Relaxed structures: Pbcn MgNb2O6(110) on Fm-3m PrN(100)

1 cell of MgNb2O6(110) on 6 of PrN(100), with [001] along [001]; the film is strained by +3.8% and +2.3% in the plane and −2.2% along its normal. The learned potential PET-MAD placed the film on the substrate, for up to three pairs of terminations. DFT then relaxed up to 6 Å on each side of the interface, with the rest of the substrate held and the rest of the film rigid, and the same atoms of each slab alone.

The interface (16 Mg, 54 N, 32 Nb, 96 O and 54 Pr atoms), relaxed in r2SCAN+rVV10:
252
Lattice="3.6786 3.6786 0 -11.0358 11.0358 0 0 0 56" pbc="T T F"
Pr 0.002 0.002 6.536
Pr -3.677 3.68 6.536
Pr 0.002 3.68 6.536
Pr -7.356 7.359 6.536
Pr -3.677 7.359 6.536
Pr -7.356 11.037 6.536
N -1.843 5.51 6.644
N 1.835 5.51 6.644
N -5.522 9.188 6.644
N -1.843 9.188 6.644
N -9.201 12.867 6.644
N -5.522 12.867 6.644
N -0.003 0.002 9.011
N -3.681 3.681 9.011
N -0.002 3.681 9.011
N -7.36 7.36 9.011
N -3.681 7.36 9.011
N -7.36 11.038 9.011
Pr -1.838 1.839 9.101
Pr 1.841 1.839 9.101
Pr -5.516 5.518 9.101
Pr -1.838 5.518 9.101
Pr -9.195 9.196 9.101
Pr -5.516 9.196 9.101
Pr 0 0 11.734
N -1.839 1.839 11.734
N 1.839 1.839 11.734
Pr -3.679 3.679 11.734
Pr 0 3.679 11.734
N -5.518 5.518 11.734
N -1.839 5.518 11.734
Pr -7.357 7.357 11.734
Pr -3.679 7.357 11.734
N -9.197 9.197 11.734
N -5.518 9.197 11.734
Pr -7.357 11.036 11.734
N 0 0 14.335
Pr -1.839 1.839 14.335
Pr 1.839 1.839 14.335
N -3.679 3.679 14.335
N 0 3.679 14.335
Pr -5.518 5.518 14.335
Pr -1.839 5.518 14.335
N -7.357 7.357 14.335
N -3.679 7.357 14.335
Pr -9.197 9.197 14.335
Pr -5.518 9.197 14.335
N -7.357 11.036 14.335
Pr 0 0 16.936
N -1.839 1.839 16.936
N 1.839 1.839 16.936
Pr -3.679 3.679 16.936
Pr 0 3.679 16.936
N -5.518 5.518 16.936
N -1.839 5.518 16.936
Pr -7.357 7.357 16.936
Pr -3.679 7.357 16.936
N -9.197 9.197 16.936
N -5.518 9.197 16.936
Pr -7.357 11.036 16.936
N 0 0 19.538
Pr -1.839 1.839 19.538
Pr 1.839 1.839 19.538
N -3.679 3.679 19.538
N 0 3.679 19.538
Pr -5.518 5.518 19.538
Pr -1.839 5.518 19.538
N -7.357 7.357 19.538
N -3.679 7.357 19.538
Pr -9.197 9.197 19.538
Pr -5.518 9.197 19.538
N -7.357 11.036 19.538
Pr 0 0 22.139
N -1.839 1.839 22.139
N 1.839 1.839 22.139
Pr -3.679 3.679 22.139
Pr 0 3.679 22.139
N -5.518 5.518 22.139
N -1.839 5.518 22.139
Pr -7.357 7.357 22.139
Pr -3.679 7.357 22.139
N -9.197 9.197 22.139
N -5.518 9.197 22.139
Pr -7.357 11.036 22.139
N 0.013 3.622 24.747
N -3.708 3.728 24.709
Pr 1.771 5.507 24.726
Pr -5.446 5.56 24.712
N -7.3 7.345 24.747
Pr -5.507 9.265 24.725
N -7.406 11.067 24.709
Pr -9.239 12.803 24.713
Pr -1.865 5.562 24.775
N -3.62 7.406 24.839
Pr -5.562 12.901 24.776
N -7.405 14.657 24.839
N 1.83 5.472 27.112
N -5.47 9.207 27.112
N -1.674 5.561 27.198
N -5.56 12.71 27.198
Pr -0.204 3.699 27.261
Pr -7.377 7.562 27.26
Pr 3.447 3.568 27.353
Pr -3.566 7.589 27.352
N -5.128 5.708 27.561
Pr 0.059 7.183 27.647
Pr -7.181 10.978 27.648
N -9.384 12.486 27.562
O 0.964 3.438 29.336
O -3.435 10.076 29.336
Nb 1.416 1.658 29.474
Nb -5.334 5.944 29.473
O -0.12 0.632 29.809
O -4.308 7.48 29.807
O -1.348 7.696 29.76
O -7.693 12.387 29.761
O -2.198 3.044 29.904
O -6.719 9.56 29.905
Mg 1.735 4.82 30.419
Mg -4.817 9.303 30.419
O -2.513 5.657 30.988
O -9.332 9.875 30.989
Nb -1.948 3.984 31.449
O -0.06 4.392 31.521
Nb -7.659 9.309 31.45
O -4.39 11.101 31.52
O 1.702 1.891 31.638
O -5.566 5.658 31.638
Nb -1.833 7.452 31.708
Nb -7.448 12.873 31.709
O -0.09 7.03 32.295
O -7.027 11.13 32.297
O -1.538 1.927 32.392
O -5.602 8.899 32.392
O -3.103 7.321 33.055
O -7.318 14.142 33.056
Mg 0.425 1.441 33.226
Mg -5.115 6.936 33.226
Nb 0.53 5 33.33
Nb -4.996 10.51 33.329
O -1.579 4.647 33.507
O -8.323 8.938 33.508
O 0.985 3.376 33.963
O -3.372 10.054 33.961
O -4.528 5.177 34.323
O -8.851 11.886 34.324
O 0.438 6.267 34.794
O -6.263 10.59 34.795
Mg 2.755 2.78 34.974
Nb -2.895 4.71 34.951
Mg -2.776 8.288 34.97
Nb -8.377 10.256 34.953
O -0.521 1.179 35.135
O -4.847 7.873 35.141
O -2.19 6.337 35.657
O -6.329 13.228 35.662
O -0.975 4.034 36.112
O -7.709 8.326 36.111
Nb -0.407 2.24 36.602
O 1.488 2.666 36.636
Nb -5.914 7.764 36.606
O -2.665 9.552 36.637
O -3.691 4.175 36.777
Nb -0.443 5.964 36.809
O -7.848 11.059 36.777
Nb -5.953 11.484 36.812
O 1.348 5.392 37.304
O -5.384 9.693 37.304
O -0.031 0.498 37.755
O -4.168 7.393 37.758
O -1.512 5.854 38.274
O -5.836 12.542 38.281
Mg -3.58 5.441 38.442
Mg -9.112 10.944 38.442
Nb 2.017 3.468 38.461
Nb -3.461 9.018 38.465
O -0.098 3.131 38.62
O -6.799 7.46 38.621
O -1.835 8.533 39.093
O -8.528 12.883 39.095
O -2.989 3.662 39.482
O -7.337 10.345 39.48
O 1.97 4.735 39.953
O -4.731 9.058 39.954
Nb -1.363 3.178 40.11
Mg -1.244 6.756 40.13
Nb -6.845 8.724 40.113
Mg -6.748 12.283 40.134
O -3.315 6.34 40.3
O -10.025 10.682 40.294
O -0.658 4.805 40.817
O -4.797 11.695 40.822
O 0.557 2.501 41.272
O -6.177 6.793 41.27
Nb -4.382 6.231 41.765
O -1.133 8.02 41.797
Nb -9.91 11.743 41.762
O -8.016 12.169 41.796
O -2.159 2.643 41.937
O -6.316 9.526 41.936
Nb 1.089 4.431 41.968
Nb -4.42 9.951 41.971
O 2.88 3.86 42.464
O -3.852 8.161 42.464
O -2.636 5.861 42.917
O -9.535 10.001 42.915
O 0.021 4.322 43.434
O -4.304 11.01 43.441
Mg -2.048 3.908 43.602
Nb -1.929 7.486 43.624
Mg -7.58 9.412 43.602
Nb -7.487 12.971 43.62
O 1.434 1.598 43.779
O -5.266 5.928 43.781
O -0.305 6.988 44.229
O -6.982 11.35 44.228
O -1.451 2.097 44.596
O -5.771 8.813 44.597
O -3.175 7.576 45.113
O -7.574 14.221 45.108
Nb 0.146 1.563 45.237
Mg 0.274 5.205 45.238
Nb -5.234 7.218 45.238
Mg -5.201 10.767 45.238
O -1.784 4.83 45.537
O -8.502 9.148 45.533
O 0.79 3.215 46.026
O -3.206 10.252 46.027
O -4.601 5.322 46.416
O -8.993 11.968 46.412
O 0.65 6.429 46.824
O -6.421 10.388 46.825
O -0.66 1.033 47.109
Nb -2.815 4.93 47.062
O -4.704 8.025 47.11
Nb -8.599 10.181 47.057
Nb 2.482 2.845 47.181
Nb -2.837 8.562 47.184
O -2.303 6.707 47.672
O -6.697 13.35 47.665
O -1.099 4.468 48.254
O -8.143 8.466 48.257
Mg -0.558 2.546 48.45
Mg -6.219 7.923 48.449
Nb -0.028 6.09 48.522
Nb -6.082 11.066 48.523
O 1.427 2.723 48.601
O -2.719 9.617 48.603
O -3.794 4.262 48.772
O -7.931 11.166 48.767
O 1.469 5.658 49.409
O -5.65 9.572 49.414

The strained slab of Pbcn MgNb2O6(110) alone (16 Mg, 32 Nb and 96 O atoms), relaxed in r2SCAN+rVV10:
144
Lattice="3.6786 3.6786 0 -11.0358 11.0358 0 0 0 33.6" pbc="T T F"
O 0.797 2.647 6.682
O -6.32 6.57 6.681
O -1.068 7.952 7.313
O -7.943 12.112 7.315
O -2.143 2.615 7.482
Nb -4.818 6.129 7.548
O -6.286 9.508 7.483
Nb -9.799 12.181 7.549
Mg 1.362 4.304 7.642
Mg -4.297 9.681 7.641
O 3.284 3.771 7.858
O -3.764 7.761 7.856
O -2.561 5.524 8.408
O -9.194 9.926 8.41
Nb -2.029 3.674 8.899
Nb -7.345 9.393 8.901
O -0.154 4.202 8.975
Nb -2.044 7.309 9.018
O -4.195 11.197 8.975
Nb -7.301 13.088 9.02
O 1.574 1.834 9.248
O -5.506 5.792 9.247
O -0.254 6.9 9.669
O -6.892 11.297 9.672
O -1.651 1.98 10.062
O -5.651 9.015 10.062
O -3.064 7.394 10.555
O -7.387 14.106 10.557
Mg 0.337 1.461 10.837
Nb 0.37 5.014 10.838
Mg -5.131 7.028 10.837
Nb -5.006 10.673 10.838
O -1.683 4.654 10.967
O -8.326 9.045 10.969
O 0.905 3.418 11.485
O -3.41 10.137 11.483
O -4.549 5.24 11.848
O -8.91 11.911 11.849
O 0.406 6.303 12.303
O -6.295 10.625 12.305
Mg 2.723 2.815 12.484
Nb -2.927 4.745 12.461
Mg -2.808 8.323 12.48
Nb -8.409 10.292 12.463
O -0.553 1.214 12.644
O -4.879 7.908 12.651
O -2.222 6.373 13.167
O -6.361 13.263 13.172
O -1.007 4.069 13.622
O -7.741 8.361 13.62
Nb -0.439 2.275 14.112
O 1.456 2.701 14.146
Nb -5.946 7.799 14.116
O -2.697 9.588 14.147
O -3.723 4.211 14.287
Nb -0.475 5.999 14.319
O -7.88 11.094 14.287
Nb -5.985 11.519 14.322
O 1.316 5.428 14.814
O -5.416 9.729 14.814
O -0.063 0.533 15.265
O -4.2 7.429 15.268
O -1.544 5.889 15.784
O -5.868 12.578 15.791
Nb 1.985 3.503 15.971
Mg -3.612 5.476 15.952
Nb -3.493 9.054 15.975
Mg -9.144 10.979 15.952
O -0.13 3.166 16.13
O -6.831 7.495 16.131
O -1.867 8.568 16.603
O -8.56 12.919 16.605
O -3.021 3.698 16.992
O -7.369 10.381 16.99
O 1.938 4.771 17.463
O -4.763 9.093 17.464
Nb -1.394 3.213 17.62
Mg -1.276 6.791 17.639
Nb -6.877 8.759 17.623
Mg -6.78 12.319 17.644
O -3.347 6.376 17.811
O -10.057 10.718 17.804
O -0.69 4.84 18.327
O -4.829 11.731 18.332
O 0.525 2.537 18.782
O -6.209 6.829 18.78
Nb -4.413 6.267 19.275
O -1.165 8.055 19.307
Nb -9.942 11.779 19.272
O -8.048 12.205 19.306
O -2.19 2.679 19.447
O -6.348 9.562 19.446
Nb 1.057 4.467 19.479
Nb -4.452 9.987 19.481
O 2.848 3.895 19.974
O -3.884 8.197 19.974
O -2.668 5.896 20.427
O -9.567 10.037 20.425
O -0.011 4.357 20.944
O -4.336 11.045 20.951
Mg -2.079 3.944 21.112
Nb -1.961 7.521 21.134
Mg -7.612 9.447 21.112
Nb -7.519 13.007 21.131
O 1.402 1.634 21.289
O -5.298 5.963 21.291
O -0.337 7.024 21.739
O -7.014 11.386 21.738
O -1.483 2.133 22.106
O -5.802 8.848 22.107
O -3.207 7.611 22.623
O -7.606 14.257 22.618
Nb 0.114 1.599 22.747
Mg 0.243 5.24 22.748
Nb -5.266 7.253 22.748
Mg -5.233 10.803 22.748
O -1.816 4.866 23.047
O -8.534 9.184 23.043
O 0.758 3.251 23.536
O -3.238 10.287 23.537
O -4.633 5.358 23.926
O -9.025 12.003 23.922
O 0.618 6.464 24.334
O -6.453 10.423 24.335
O -0.692 1.069 24.619
Nb -2.847 4.965 24.572
O -4.736 8.06 24.62
Nb -8.631 10.217 24.567
Nb 2.45 2.88 24.692
Nb -2.869 8.597 24.694
O -2.335 6.742 25.183
O -6.729 13.385 25.175
O -1.131 4.504 25.764
O -8.175 8.502 25.767
Mg -0.59 2.581 25.96
Nb -0.06 6.125 26.032
Mg -6.251 7.958 25.959
Nb -6.114 11.102 26.033
O 1.395 2.758 26.111
O -2.75 9.653 26.113
O -3.826 4.297 26.282
O -7.963 11.201 26.277
O 1.437 5.693 26.919
O -5.682 9.607 26.924
